Relaxed surfaces of ThPt6B2 (R-3m)

Miller indices refer to the conventional cell with roughly a = 5.6 Å, c = 15.5 Å. A slab's termination, or an adsorbate's site, needn't be the most stable one. Unless it was free, the lattice is the bulk crystal's, which may come from another functional.

A (0001) slab (4 B, 12 Pt and 2 Th atoms), relaxed in RPBE:
18
Lattice="5.6521 0 0 -2.826 4.8948 0 0 0 23.8058" pbc="T T F"
Pt -1.412 2.448 7.75
Pt 1.412 2.448 7.75
Pt 0 4.894 7.75
Th 0 0 9.25
B 2.826 1.632 9.21
B 0 3.263 9.211
Pt -1.405 2.452 10.73
Pt 1.405 2.452 10.73
Pt 0 4.885 10.73
Pt 1.405 0.811 13.076
Pt 4.247 0.811 13.076
Pt 2.826 3.273 13.076
B 0 0 14.595
B 2.826 1.632 14.596
Th 0 3.263 14.556
Pt 1.412 0.815 16.055
Pt 4.24 0.815 16.055
Pt 2.826 3.264 16.055

A (0001) slab with C added as an adsorbate (4 B, 1 C, 12 Pt and 2 Th atoms), relaxed in RPBE with the first 9 atoms held:
19
Lattice="5.6521 0 0 -2.826 4.8948 0 0 0 23.8058" pbc="T T F"
Pt -1.412 2.448 6.5
Pt 1.412 2.448 6.5
Pt 0 4.894 6.5
Th 0 0 8
B 2.826 1.632 7.96
B 0 3.263 7.961
Pt -1.405 2.452 9.48
Pt 1.405 2.452 9.48
Pt 0 4.885 9.48
Pt 1.41 0.819 11.828
Pt 4.242 0.819 11.828
Pt 2.826 3.271 11.829
B 0 0.005 13.258
B 2.826 1.638 13.264
Th 0 3.268 13.289
Pt 1.396 0.813 14.915
Pt 4.256 0.813 14.915
Pt 2.826 3.291 14.916
C 2.826 1.639 16.038

A (0001) slab with C added as an adsorbate (4 B, 1 C, 12 Pt and 2 Th atoms), relaxed in RPBE with the first 9 atoms held:
19
Lattice="5.6521 0 0 -2.826 4.8948 0 0 0 23.8058" pbc="T T F"
Pt -1.412 2.448 6.5
Pt 1.412 2.448 6.5
Pt 0 4.894 6.5
Th 0 0 8
B 2.826 1.632 7.96
B 0 3.263 7.961
Pt -1.405 2.452 9.48
Pt 1.405 2.452 9.48
Pt 0 4.885 9.48
Pt 1.397 0.813 11.835
Pt 4.243 0.814 11.837
Pt 2.82 3.278 11.835
B 5.646 0.003 13.264
B 2.819 1.636 13.254
Th -0.007 3.267 13.303
Pt 1.423 0.83 14.919
Pt 4.213 0.831 14.92
Pt 2.818 3.247 14.919
C 5.644 0.005 16.035

A (0001) slab with CH3 added as an adsorbate (4 B, 1 C, 3 H, 12 Pt and 2 Th atoms), relaxed in RPBE with the first 9 atoms held:
22
Lattice="5.6521 0 0 -2.826 4.8948 0 0 0 23.8058" pbc="T T F"
Pt -1.412 2.448 6.5
Pt 1.412 2.448 6.5
Pt 0 4.894 6.5
Th 0 0 8
B 2.826 1.632 7.96
B 0 3.263 7.961
Pt -1.405 2.452 9.48
Pt 1.405 2.452 9.48
Pt 0 4.885 9.48
Pt 0.092 1.579 11.801
Pt 1.505 4.029 11.801
Pt 2.931 1.573 11.971
Th -1.327 4.031 13.294
B 4.385 0.734 13.357
B 1.483 2.41 13.35
Pt 0.107 1.58 14.794
Pt 1.515 4.019 14.794
Pt 2.935 1.575 14.861
C 2.952 1.555 16.981
H 2.697 0.545 17.327
H 3.951 1.823 17.346
H 2.217 2.271 17.364

A (0001) slab (4 B, 12 Pt and 2 Th atoms), relaxed in RPBE with the first 9 atoms held:
18
Lattice="5.6521 0 0 -2.826 4.8948 0 0 0 23.8058" pbc="T T F"
Pt -1.412 2.448 6.5
Pt 1.412 2.448 6.5
Pt 0 4.894 6.5
Th 0 0 8
B 2.826 1.632 7.96
B 0 3.263 7.961
Pt -1.405 2.452 9.48
Pt 1.405 2.452 9.48
Pt 0 4.885 9.48
Pt 0.101 1.575 11.859
Pt 2.934 1.569 11.878
Pt 1.513 4.02 11.859
B 4.362 0.746 13.395
B 1.531 2.38 13.404
Th -1.316 4.024 13.365
Pt 0.117 1.568 14.862
Pt 2.946 1.564 14.857
Pt 1.528 4.012 14.862
